Relaxed structures from a DFT study of interstitial O in amorphous In-Zn oxide (In:Zn = 2:1)

They can include metastable forms and reference structures, such as a clean host or a free molecule. Learned potentials proposed many of the starting structures, and made any amorphous part.

A periodic cell (In48O97Zn24), relaxed in r2SCAN:
169
Lattice="13.0111 0 0 0 13.0111 0 0 0 13.0111" pbc="T T T"
O 4.936 6.22 0.14
In 12.102 8.154 0.151
Zn 1.629 6.369 0.344
O 8.193 6.543 0.266
In 1.924 9.631 0.254
O 7.876 2.782 0.431
O 5.625 8.96 0.4
O 4.163 3.552 0.492
In 11.922 4.043 0.594
O 11.015 2.015 0.794
In 2.063 12.775 0.848
In 2.09 3.112 0.927
O 12.729 6.017 0.935
O 2.717 7.914 1.132
Zn 5.995 3.002 1.166
O 10.668 11.175 1.307
O 0.06 12.646 1.3
O 9.945 4.545 1.424
In 6.457 7.15 1.407
O 3.149 11.103 1.392
O 6.81 11.282 1.367
Zn 6.671 0.189 1.491
Zn 4.999 10.417 1.482
O 0.336 9.408 1.6
In 9.278 9.552 1.594
O 10.768 8.097 1.727
O 6.39 4.881 1.885
O 2.207 5.079 1.852
In 9.274 2.511 1.991
In 9.548 6.469 2.005
O 2.479 1.405 2.074
O 0.228 3.258 2.13
In 4.247 5.329 2.11
O 8.354 0.637 2.523
In 12.352 1.353 2.498
O 8.057 7.923 2.634
Zn 9.63 12.28 2.567
O 5.904 1.626 2.696
Zn 1.591 8.25 2.734
In 12.415 10.974 2.679
Zn 0.412 5.277 2.8
O 4.989 7.135 2.932
In 3.981 1.868 3.426
O 5.006 10.373 3.414
Zn 3.056 11.192 3.425
O 9.077 10.524 3.487
O 11.298 12.604 3.503
O 10.686 2.256 3.625
O 8.244 3.428 3.752
Zn 6.592 4.573 3.758
In 7.034 10.602 3.753
O 1.084 11.707 3.835
O 4.575 3.968 3.863
O 0.729 6.968 3.887
O 9.977 6.174 4.049
O 2.558 9.324 4.005
O 12.024 9.436 4.348
O 3.744 12.931 4.291
In 7.364 1.489 4.369
O 12.301 4.77 4.449
In 4.592 8.562 4.419
In 10.255 4.101 4.534
Zn 8.151 7.445 4.645
O 12.973 1.413 4.665
In 11.7 7.27 4.693
O 2.541 2.362 4.906
O 6.786 12.309 4.931
O 6.815 8.883 5.081
Zn 10.256 9.962 5.119
In 1.73 0.39 5.236
In 10.889 0.698 5.187
In 0.663 3.366 5.225
O 6.996 5.876 5.174
In 1.004 10.168 5.301
In 1.856 6.762 5.723
O 8.895 1.093 5.791
O 6.336 2.679 5.853
In 3.952 3.754 5.93
O 3.946 7.223 5.87
O 9.773 8.116 5.865
In 4.715 12.068 5.937
O 2.054 4.776 6.06
O 9.964 11.459 6.242
O 2.454 11.62 6.179
O 4.617 10.045 6.353
O 9.616 3.795 6.5
In 7.577 4.322 6.502
O 12.66 6.957 6.593
O 1.655 8.643 6.592
Zn 5.7 6.58 6.703
In 8.087 12.327 6.734
Zn 6.382 9.38 6.925
O 12.781 10.496 6.997
O 12.745 3.38 7.113
O 11.254 0.681 7.238
O 5.119 4.828 7.333
O 6.022 12.984 7.334
O 1.39 0.852 7.361
O 3.986 2.246 7.409
In 9.393 7.216 7.715
Zn 0.013 8.653 7.679
In 3.45 8.71 7.652
In 12.508 5.257 7.768
O 7.64 6.101 7.801
In 5.927 1.982 7.941
In 9.526 2.116 7.882
In 11.317 11.648 7.899
O 7.292 10.688 7.964
O 5.435 8.083 8.073
In 1.789 11.886 8.103
In 12.705 1.676 8.356
O 7.577 3.222 8.435
O 8.545 0.374 8.524
O 10.666 5.802 8.478
O 2.628 6.836 8.561
Zn 2.716 1.907 8.713
Zn 3.893 5.336 8.777
O 3.933 12.262 8.758
O 2.311 10.045 9.094
O 0.03 12.143 9.225
In 6.116 12.08 9.293
O 10.983 2.386 9.426
O 9.417 8.369 9.438
Zn 8.316 9.964 9.451
O 10.253 10.97 9.543
In 7.127 4.998 9.557
O 12.839 8.658 9.568
O 3.153 0.126 9.698
O 1.107 2.229 9.796
O 0.085 5.5 9.832
O 5.846 1.113 10.028
O 3.45 3.799 10.011
Zn 5.39 7.871 10.025
O 5.331 5.927 10.099
Zn 9.237 12.529 10.165
In 1.664 7.363 10.316
Zn 11.001 9.164 10.368
In 10.963 5.653 10.505
In 0.418 10.529 10.485
Zn 3.49 10.412 10.621
O 7.628 11.48 10.628
In 1.463 4.127 10.673
O 8.733 5.692 10.728
O 6.939 8.751 10.705
O 3.647 8.45 10.931
O 5.006 11.409 11.252
O 9.039 0.947 11.424
Zn 0.8 1.201 11.436
O 6.67 3.864 11.351
In 4.35 0.435 11.499
In 7.198 1.809 11.538
In 10.825 1.939 11.53
In 8.617 7.713 11.492
O 12.142 0.344 11.631
O 10.811 7.427 11.625
In 4.541 4.724 11.705
O 2.417 5.737 11.675
O 10.658 4.067 11.842
O 1.933 11.112 11.841
O 11.943 10.128 11.932
O 0.921 8.091 12.117
In 6.788 10.351 12.209
O 2.529 1.054 12.306
O 0.624 3.22 12.389
In 8.489 4.587 12.586
Zn 4.137 7.867 12.689
O 8.655 9.464 12.681
Zn 11.707 11.907 12.823
O 5.813 0.98 12.904

A periodic cell (In48O97Zn24), relaxed in HSE06:
169
Lattice="13.0111 0 0 0 13.0111 0 0 0 13.0111" pbc="T T T"
In 12.1 8.154 0.122
O 4.934 6.22 0.154
O 8.18 6.534 0.267
In 1.888 9.643 0.254
O 7.881 2.801 0.436
Zn 1.63 6.374 0.354
O 5.631 8.965 0.417
O 4.161 3.564 0.471
In 11.933 4.028 0.579
O 11.014 2.022 0.789
In 2.107 3.138 0.948
O 12.734 5.99 0.928
In 2.076 12.813 0.925
O 2.694 7.945 1.134
Zn 5.988 3.008 1.171
O 10.679 11.174 1.302
O 6.773 11.306 1.34
O 0.074 12.67 1.319
O 9.948 4.552 1.384
In 6.458 7.147 1.411
O 3.116 11.111 1.402
Zn 6.679 0.21 1.496
Zn 4.982 10.434 1.482
O 0.311 9.421 1.585
In 9.3 9.541 1.594
O 10.754 8.073 1.664
O 6.366 4.881 1.912
O 2.224 5.084 1.869
In 9.284 2.523 1.98
In 9.551 6.457 2.001
O 2.534 1.449 2.086
O 0.232 3.239 2.105
In 4.255 5.333 2.125
O 8.365 0.656 2.52
In 12.336 1.364 2.5
O 8.07 7.887 2.639
Zn 9.622 12.269 2.568
O 5.902 1.632 2.727
Zn 1.553 8.273 2.738
In 12.406 10.984 2.676
Zn 0.403 5.264 2.795
O 4.984 7.144 2.926
O 4.998 10.377 3.418
Zn 3.019 11.171 3.447
In 3.994 1.868 3.475
O 9.046 10.514 3.456
O 11.29 12.611 3.5
O 10.687 2.256 3.623
O 8.269 3.438 3.736
Zn 6.593 4.562 3.78
In 7.022 10.597 3.757
O 4.566 3.962 3.889
O 0.713 6.962 3.886
O 1.053 11.685 3.855
O 10.038 6.153 4.022
O 2.53 9.319 4.027
O 11.992 9.404 4.279
O 3.717 12.922 4.326
In 7.398 1.514 4.362
O 12.324 4.714 4.436
In 4.569 8.568 4.4
In 10.274 4.095 4.538
Zn 8.131 7.462 4.648
O 12.979 1.407 4.667
In 11.702 7.271 4.688
O 2.544 2.346 4.94
O 6.787 12.303 4.926
O 6.781 8.895 5.08
In 10.894 0.697 5.179
In 0.675 3.353 5.243
O 7.011 5.874 5.191
Zn 10.295 9.948 5.164
In 1.714 0.384 5.265
In 0.955 10.163 5.333
In 1.842 6.766 5.705
O 8.909 1.084 5.778
O 6.385 2.682 5.856
In 3.935 3.773 5.943
O 3.921 7.249 5.852
O 9.748 8.086 5.871
In 4.755 12.068 5.903
O 2.056 4.788 6.036
O 9.921 11.459 6.234
O 2.359 11.608 6.201
O 4.584 10.078 6.352
O 9.614 3.78 6.491
In 7.586 4.333 6.524
O 12.651 6.905 6.574
O 1.625 8.628 6.597
Zn 5.679 6.591 6.682
In 8.078 12.332 6.727
Zn 6.345 9.409 6.926
O 12.529 10.311 6.877
O 12.76 3.382 7.12
O 11.285 0.654 7.218
O 5.104 4.854 7.312
O 6.015 12.986 7.326
O 1.421 0.881 7.389
O 4.015 2.296 7.435
In 3.426 8.716 7.636
In 9.388 7.211 7.726
Zn 12.981 8.594 7.675
In 12.493 5.241 7.78
O 7.656 6.088 7.826
In 5.946 1.977 7.929
In 9.529 2.105 7.865
In 11.308 11.623 7.87
O 7.272 10.704 7.969
O 5.409 8.093 8.056
In 1.89 11.954 8.153
In 12.714 1.676 8.345
O 7.574 3.228 8.436
O 8.534 0.386 8.499
O 10.671 5.816 8.49
O 2.636 6.851 8.583
Zn 2.744 1.98 8.755
Zn 3.905 5.347 8.782
O 3.959 12.357 8.79
O 2.375 10.073 9.062
O 0.054 12.049 9.137
In 6.135 12.101 9.3
O 10.979 2.342 9.398
O 9.414 8.375 9.432
Zn 8.313 9.969 9.447
O 10.251 10.984 9.524
In 7.145 4.993 9.573
O 12.873 8.636 9.571
O 3.197 0.188 9.722
O 1.089 2.245 9.804
O 0.07 5.476 9.829
O 5.871 1.113 10.037
O 3.429 3.818 10.02
Zn 5.399 7.863 10.011
O 5.349 5.913 10.104
Zn 9.219 12.54 10.145
In 1.7 7.364 10.338
Zn 11.007 9.173 10.348
In 0.441 10.497 10.446
In 10.967 5.659 10.51
Zn 3.508 10.385 10.643
O 7.628 11.473 10.632
In 1.453 4.139 10.682
O 8.745 5.69 10.745
O 6.947 8.738 10.717
O 3.663 8.433 10.945
O 5.021 11.412 11.247
O 9.036 0.975 11.399
O 6.684 3.87 11.356
In 4.376 0.421 11.525
Zn 0.826 1.228 11.464
In 7.201 1.827 11.543
In 10.829 1.932 11.507
In 8.62 7.713 11.503
O 12.159 0.36 11.623
O 10.808 7.432 11.608
In 4.539 4.742 11.71
O 2.414 5.738 11.68
O 10.694 4.052 11.818
O 1.938 11.049 11.798
O 11.967 10.131 11.901
O 0.918 8.075 12.122
In 6.792 10.343 12.214
O 2.548 0.986 12.33
O 0.671 3.218 12.401
In 8.5 4.59 12.587
Zn 4.136 7.876 12.723
O 8.64 9.451 12.703
Zn 11.73 11.903 12.808
O 5.824 1.009 12.906

A periodic cell (In48O97Zn24, charge -1, net moment 1 μB), relaxed in r2SCAN:
169
Lattice="13.0111 0 0 0 13.0111 0 0 0 13.0111" pbc="T T T"
O 4.948 6.239 0.073
In 12.106 8.139 0.128
O 8.194 6.511 0.196
In 1.931 9.663 0.237
O 5.58 8.958 0.321
O 7.887 2.765 0.385
Zn 1.641 6.384 0.35
O 4.137 3.567 0.498
In 11.907 4.082 0.641
O 11.044 2.006 0.801
In 2.032 12.819 0.838
In 2.057 3.098 0.944
O 12.732 6.073 0.955
Zn 5.979 2.964 1.105
O 2.73 7.95 1.115
O 6.767 11.349 1.097
In 6.451 7.166 1.316
O 10.691 11.195 1.266
Zn 6.663 0.209 1.403
Zn 5.009 10.491 1.367
O 3.126 11.143 1.388
O 0.062 12.629 1.354
O 9.948 4.552 1.461
In 9.268 9.584 1.524
O 0.342 9.447 1.576
O 10.751 8.121 1.679
O 6.389 4.853 1.811
O 2.211 5.091 1.835
In 9.275 2.511 1.962
In 9.535 6.496 1.953
O 2.416 1.41 2.12
In 4.255 5.301 2.059
O 0.212 3.301 2.229
O 8.334 0.655 2.476
In 12.351 1.375 2.526
O 8.033 7.93 2.546
Zn 9.623 12.297 2.525
O 5.871 1.583 2.663
Zn 1.561 8.295 2.723
In 12.394 10.971 2.709
Zn 0.447 5.327 2.797
O 5.017 7.097 2.865
O 5.093 10.349 3.283
O 9.018 10.593 3.337
In 3.96 1.857 3.41
Zn 3.039 11.2 3.393
O 11.29 12.636 3.482
O 10.65 2.278 3.632
O 8.203 3.425 3.727
Zn 6.579 4.592 3.69
O 4.587 3.941 3.818
In 7.072 10.532 3.823
O 0.788 6.984 3.888
O 9.87 6.219 4.039
O 2.556 9.369 4.006
O 1.06 11.737 3.96
In 7.342 1.491 4.322
In 4.604 8.554 4.282
O 12.14 9.395 4.294
O 3.691 12.899 4.271
O 12.21 4.877 4.415
In 10.19 4.127 4.524
Zn 8.214 7.373 4.585
O 12.939 1.475 4.701
In 11.742 7.168 4.715
O 2.541 2.338 4.909
O 6.793 12.311 4.932
O 6.952 5.852 5.147
O 6.95 8.785 5.062
In 10.842 0.69 5.181
In 0.641 3.449 5.171
In 1.696 0.404 5.287
In 1.016 10.181 5.371
Zn 10.704 9.912 5.561
O 8.848 1.115 5.772
O 6.266 2.621 5.846
O 2.117 4.818 5.837
In 1.93 6.843 5.753
O 3.967 7.263 5.754
In 4.757 12.084 5.846
In 3.95 3.721 5.889
O 10.008 8.076 5.949
O 4.804 10.043 6.011
O 10.028 11.573 6.2
O 2.516 11.617 6.368
O 9.533 3.817 6.487
In 7.487 4.308 6.48
Zn 5.611 6.595 6.622
O 12.837 6.995 6.558
O 1.772 8.743 6.727
In 8.1 12.336 6.711
O 12.428 10.303 6.843
Zn 6.479 9.316 6.865
O 12.856 3.626 7.113
O 11.242 0.787 7.235
O 1.321 0.915 7.333
O 5.079 4.846 7.301
O 5.878 12.928 7.382
O 3.944 2.287 7.47
In 3.594 9.242 7.534
In 9.511 7.085 7.722
Zn 0.009 8.639 7.679
O 7.674 6.099 7.78
In 5.896 1.931 7.944
In 9.488 2.16 7.888
O 7.387 10.654 7.852
In 11.367 11.765 7.928
In 12.997 5.463 7.986
O 5.336 8.112 7.972
In 12.687 1.908 8.248
In 2.029 12.161 8.304
O 7.514 3.217 8.418
O 8.499 0.405 8.491
O 10.95 5.847 8.455
O 2.112 6.282 8.507
Zn 3.782 5.219 8.734
O 4.325 10.906 8.716
Zn 2.762 2.071 8.898
O 2.113 10.094 9.165
O 0.082 12.097 9.17
In 6.07 11.941 9.268
O 10.954 2.44 9.419
O 9.44 8.35 9.396
Zn 8.383 9.962 9.371
In 7.067 5.012 9.511
O 10.263 11 9.511
O 12.845 8.603 9.558
O 0.989 2.341 9.792
O 2.838 0.287 9.859
Zn 5.364 7.864 9.919
O 5.819 1.024 9.989
O 5.228 5.907 10.005
O 3.423 3.71 10.084
O 0.049 5.513 10.136
Zn 9.212 12.547 10.128
In 1.638 7.297 10.315
Zn 11 9.112 10.357
In 10.946 5.584 10.492
In 0.388 10.497 10.475
Zn 3.511 10.451 10.512
O 8.722 5.664 10.648
O 6.916 8.712 10.63
O 7.625 11.44 10.55
In 1.443 4.107 10.82
O 3.596 8.434 10.802
Zn 1.065 0.751 10.997
O 6.646 3.854 11.301
O 4.949 11.434 11.343
O 9.091 0.98 11.373
In 8.612 7.691 11.428
In 4.276 0.467 11.451
In 7.205 1.784 11.475
In 10.951 1.912 11.524
O 12.284 0.315 11.608
O 10.796 7.396 11.607
In 4.545 4.713 11.696
O 2.483 5.756 11.695
O 1.951 11.127 11.795
O 10.61 4.033 11.872
O 11.923 10.115 11.902
O 0.934 8.12 12.101
In 6.783 10.334 12.147
O 2.493 1.144 12.366
O 0.567 3.366 12.519
In 8.491 4.558 12.532
Zn 4.102 7.864 12.595
O 8.651 9.439 12.609
O 5.77 1.078 12.845
Zn 11.749 11.924 12.819

A periodic cell (In48O96Zn24), relaxed in r2SCAN:
168
Lattice="13.0111 0 0 0 13.0111 0 0 0 13.0111" pbc="T T T"
O 4.935 6.234 0.07
In 1.753 9.666 0.136
O 8.199 6.458 0.182
In 12.065 8.063 0.178
O 5.565 8.937 0.271
O 7.91 2.711 0.367
Zn 1.639 6.394 0.366
O 4.151 3.542 0.508
In 11.909 4.029 0.596
O 11.072 1.916 0.748
In 2.057 3.124 0.948
O 12.703 6.004 0.979
In 2.055 12.85 0.984
Zn 6.01 2.944 1.09
O 2.727 8.042 1.077
O 6.728 11.295 1.193
In 6.448 7.141 1.291
Zn 4.922 10.415 1.329
O 3.05 11.087 1.325
Zn 6.669 0.178 1.432
O 9.945 4.488 1.411
O 10.664 11.161 1.365
O 0.062 12.621 1.387
O 0.316 9.414 1.615
In 9.271 9.528 1.577
O 10.729 8.05 1.722
O 6.405 4.837 1.803
O 2.218 5.104 1.834
In 9.294 2.465 1.94
In 9.514 6.416 1.956
In 4.269 5.273 2.061
O 2.381 1.475 2.19
O 0.194 3.3 2.192
O 8.345 0.625 2.495
In 12.38 1.372 2.535
O 8.029 7.867 2.531
Zn 9.618 12.258 2.628
O 5.891 1.586 2.662
Zn 1.594 8.291 2.711
Zn 0.432 5.31 2.798
In 12.391 10.926 2.767
O 5.006 7.082 2.854
O 5.004 10.343 3.252
In 3.991 1.892 3.418
O 8.992 10.542 3.393
Zn 3.018 11.131 3.38
O 11.312 12.617 3.525
O 10.672 2.27 3.596
O 8.234 3.414 3.728
Zn 6.617 4.595 3.686
In 7.005 10.581 3.703
O 4.626 3.958 3.841
O 0.821 6.973 3.893
O 9.909 6.177 4.027
O 1.072 11.695 3.951
O 2.548 9.309 4.08
O 3.685 12.903 4.192
In 7.361 1.491 4.323
In 4.641 8.526 4.277
O 12.108 9.347 4.29
O 12.249 4.858 4.445
In 10.229 4.109 4.528
Zn 8.248 7.372 4.584
O 12.973 1.498 4.69
In 11.764 7.158 4.697
O 2.585 2.368 4.925
O 6.914 8.779 4.94
O 6.783 12.311 4.92
In 1.722 0.422 5.247
In 10.855 0.737 5.163
In 0.697 3.465 5.217
O 6.993 5.835 5.163
In 1.035 10.176 5.421
Zn 10.646 9.864 5.519
O 8.859 1.073 5.77
In 1.936 6.893 5.777
In 4.75 12.096 5.77
O 6.301 2.589 5.866
In 3.987 3.732 5.919
O 2.156 4.861 5.877
O 3.99 7.349 5.872
O 9.921 8.036 5.919
O 4.863 10.068 5.977
O 9.976 11.494 6.236
O 2.527 11.662 6.302
O 9.586 3.752 6.49
In 7.544 4.261 6.478
O 12.854 7.044 6.57
Zn 5.707 6.581 6.654
Zn 6.571 9.321 6.735
In 8.079 12.298 6.715
O 12.386 10.23 6.783
O 1.8 8.803 6.88
O 12.879 3.617 7.142
O 11.305 0.773 7.187
O 1.46 1.016 7.302
O 5.098 4.868 7.325
In 3.742 9.111 7.43
O 5.789 12.846 7.421
O 4.012 2.301 7.494
In 9.51 7.088 7.734
Zn 13.006 8.66 7.748
O 7.707 6.047 7.788
In 11.403 11.749 7.825
In 9.534 2.098 7.897
O 7.312 10.627 7.875
In 5.942 1.865 7.964
In 0.016 5.469 7.971
O 5.515 8.13 7.985
In 12.765 1.857 8.233
In 2.258 12.281 8.261
O 7.562 3.163 8.42
O 8.578 0.323 8.478
O 10.983 5.885 8.45
O 2.101 6.286 8.529
Zn 3.778 5.232 8.739
O 3.845 10.796 8.772
Zn 2.811 2.14 8.914
O 0.285 12.094 8.886
In 5.923 11.822 9.275
O 11.019 2.321 9.426
O 9.481 8.41 9.389
Zn 8.123 9.747 9.394
In 7.072 4.959 9.507
O 0.014 8.837 9.627
O 10.708 11.105 9.671
O 1.011 2.335 9.814
O 2.919 0.372 9.899
Zn 5.349 7.817 9.929
O 5.878 0.95 9.992
O 5.246 5.88 10.015
O 3.426 3.725 10.087
O 0.04 5.516 10.135
Zn 9.248 12.394 10.092
In 1.564 7.301 10.336
Zn 11.111 8.999 10.369
In 10.939 5.507 10.471
In 12.932 10.994 10.549
O 7.627 11.341 10.491
O 8.735 5.638 10.63
O 3.53 8.396 10.737
O 6.919 8.64 10.654
Zn 3.449 10.368 10.66
In 1.442 4.123 10.821
Zn 1.172 0.837 11.081
O 6.667 3.795 11.291
O 4.998 11.404 11.288
O 9.133 0.843 11.368
O 12.383 0.098 11.54
In 4.336 0.447 11.482
In 7.268 1.713 11.464
In 10.985 1.785 11.505
In 8.65 7.655 11.458
O 10.814 7.344 11.581
O 1.823 11.008 11.575
In 4.549 4.697 11.702
O 2.493 5.736 11.711
O 10.616 3.942 11.829
O 11.894 10.052 12.073
O 0.875 7.95 12.185
In 6.807 10.327 12.18
O 2.559 1.075 12.451
O 0.581 3.27 12.486
In 8.505 4.506 12.506
Zn 4.05 7.848 12.587
O 8.637 9.396 12.658
O 5.825 1.032 12.855
Zn 11.728 11.91 12.981

A periodic cell (In48O97Zn24, charge -1, net moment 1 μB), relaxed in HSE06:
169
Lattice="13.0111 0 0 0 13.0111 0 0 0 13.0111" pbc="T T T"
O 4.947 6.239 0.08
In 12.096 8.142 0.114
O 8.195 6.505 0.187
O 5.584 8.96 0.31
In 1.893 9.675 0.259
O 7.896 2.785 0.383
Zn 1.633 6.394 0.375
O 4.117 3.595 0.499
In 11.91 4.07 0.633
O 11.034 2.018 0.804
In 2.034 12.858 0.897
In 2.058 3.15 0.989
O 12.716 6.058 0.966
O 6.719 11.406 0.975
Zn 5.966 2.969 1.095
O 2.707 7.984 1.135
In 6.45 7.162 1.298
Zn 5.023 10.513 1.347
O 10.7 11.196 1.274
Zn 6.668 0.239 1.38
O 9.954 4.563 1.448
O 3.113 11.166 1.381
O 0.067 12.662 1.383
In 9.266 9.586 1.499
O 10.729 8.121 1.636
O 0.306 9.473 1.578
O 6.367 4.848 1.825
O 2.217 5.118 1.877
In 9.546 6.495 1.946
In 9.271 2.527 1.958
O 2.455 1.46 2.121
In 4.261 5.304 2.066
O 0.198 3.309 2.232
O 8.335 0.676 2.465
In 12.327 1.397 2.529
O 8.031 7.89 2.527
Zn 9.609 12.301 2.518
O 5.875 1.588 2.682
Zn 1.491 8.32 2.734
In 12.383 10.998 2.727
Zn 0.415 5.332 2.805
O 5.024 7.1 2.853
O 5.128 10.327 3.255
O 8.939 10.606 3.258
In 3.976 1.853 3.437
Zn 3.039 11.221 3.384
O 11.272 12.654 3.486
O 10.646 2.295 3.631
O 8.212 3.418 3.721
Zn 6.56 4.538 3.699
O 4.574 3.926 3.838
O 0.743 6.993 3.902
In 7.062 10.498 3.91
O 9.867 6.223 4.042
O 2.537 9.396 3.977
O 1.055 11.761 3.966
In 4.54 8.564 4.22
In 7.361 1.485 4.318
O 12.164 9.43 4.304
O 3.709 12.897 4.276
In 10.176 4.129 4.527
O 12.196 4.865 4.451
Zn 8.145 7.301 4.518
O 12.939 1.492 4.696
In 11.738 7.138 4.783
O 2.542 2.325 4.925
O 6.793 12.289 4.972
O 7.019 8.764 5.103
In 10.853 0.71 5.177
In 0.634 3.446 5.201
O 6.931 5.812 5.155
In 1.691 0.411 5.287
In 1.014 10.205 5.366
Zn 10.764 9.891 5.633
O 8.863 1.075 5.739
In 1.911 6.831 5.729
O 3.936 7.287 5.707
O 2.117 4.818 5.8
O 6.304 2.6 5.856
In 3.93 3.717 5.898
In 4.749 12.071 5.857
O 10.143 8.045 6.031
O 4.815 10.029 5.951
O 10.033 11.542 6.237
O 2.514 11.639 6.351
O 9.519 3.785 6.478
In 7.481 4.3 6.504
Zn 5.567 6.587 6.561
O 12.878 6.967 6.595
O 1.78 8.74 6.672
In 8.115 12.322 6.716
Zn 6.472 9.303 6.872
O 12.465 10.317 6.868
O 12.899 3.633 7.15
O 11.259 0.789 7.222
O 1.306 0.911 7.323
O 5.054 4.863 7.273
O 5.821 12.908 7.412
O 3.964 2.327 7.497
In 3.603 9.216 7.455
Zn 0.057 8.64 7.681
O 7.724 6.068 7.796
In 9.539 7.065 7.756
O 7.355 10.663 7.85
In 5.906 1.908 7.941
In 9.496 2.159 7.884
O 5.315 8.092 7.945
In 11.392 11.78 7.931
In 0.01 5.46 8.03
In 12.697 1.909 8.254
In 2.056 12.19 8.291
O 7.5 3.217 8.424
O 8.489 0.429 8.453
O 10.976 5.836 8.488
O 2.106 6.263 8.55
O 4.24 10.889 8.649
Zn 3.793 5.207 8.745
Zn 2.789 2.089 8.933
O 2.18 10.118 9.065
O 0.115 12.093 9.167
Zn 8.407 9.981 9.34
In 6.019 11.923 9.279
O 10.954 2.4 9.41
O 9.454 8.362 9.396
In 7.091 5.007 9.523
O 10.275 11.031 9.494
O 12.924 8.635 9.569
O 2.858 0.302 9.845
O 0.991 2.349 9.8
Zn 5.363 7.841 9.9
O 5.826 1.022 9.989
O 5.251 5.883 10.003
O 3.418 3.723 10.114
Zn 9.173 12.564 10.099
O 0.053 5.501 10.171
In 1.648 7.269 10.356
Zn 11.021 9.122 10.352
In 10.957 5.588 10.516
In 0.408 10.516 10.467
O 7.618 11.424 10.508
O 6.913 8.687 10.628
Zn 3.532 10.368 10.585
O 8.737 5.665 10.657
In 1.448 4.101 10.845
O 3.588 8.383 10.806
Zn 1.069 0.763 11.009
O 9.065 1.004 11.348
O 6.659 3.866 11.307
O 4.983 11.452 11.273
In 4.285 0.449 11.447
In 8.612 7.693 11.422
In 7.189 1.806 11.47
In 10.928 1.901 11.517
O 12.275 0.329 11.618
O 10.799 7.404 11.596
In 4.547 4.725 11.704
O 2.48 5.744 11.725
O 1.95 11.061 11.775
O 10.624 4.022 11.865
O 11.943 10.118 11.885
O 0.927 8.089 12.135
In 6.785 10.332 12.114
O 2.506 1.072 12.365
O 0.6 3.367 12.548
In 8.501 4.562 12.531
Zn 4.089 7.868 12.629
O 8.64 9.434 12.6
O 5.753 1.134 12.834
Zn 11.758 11.921 12.822
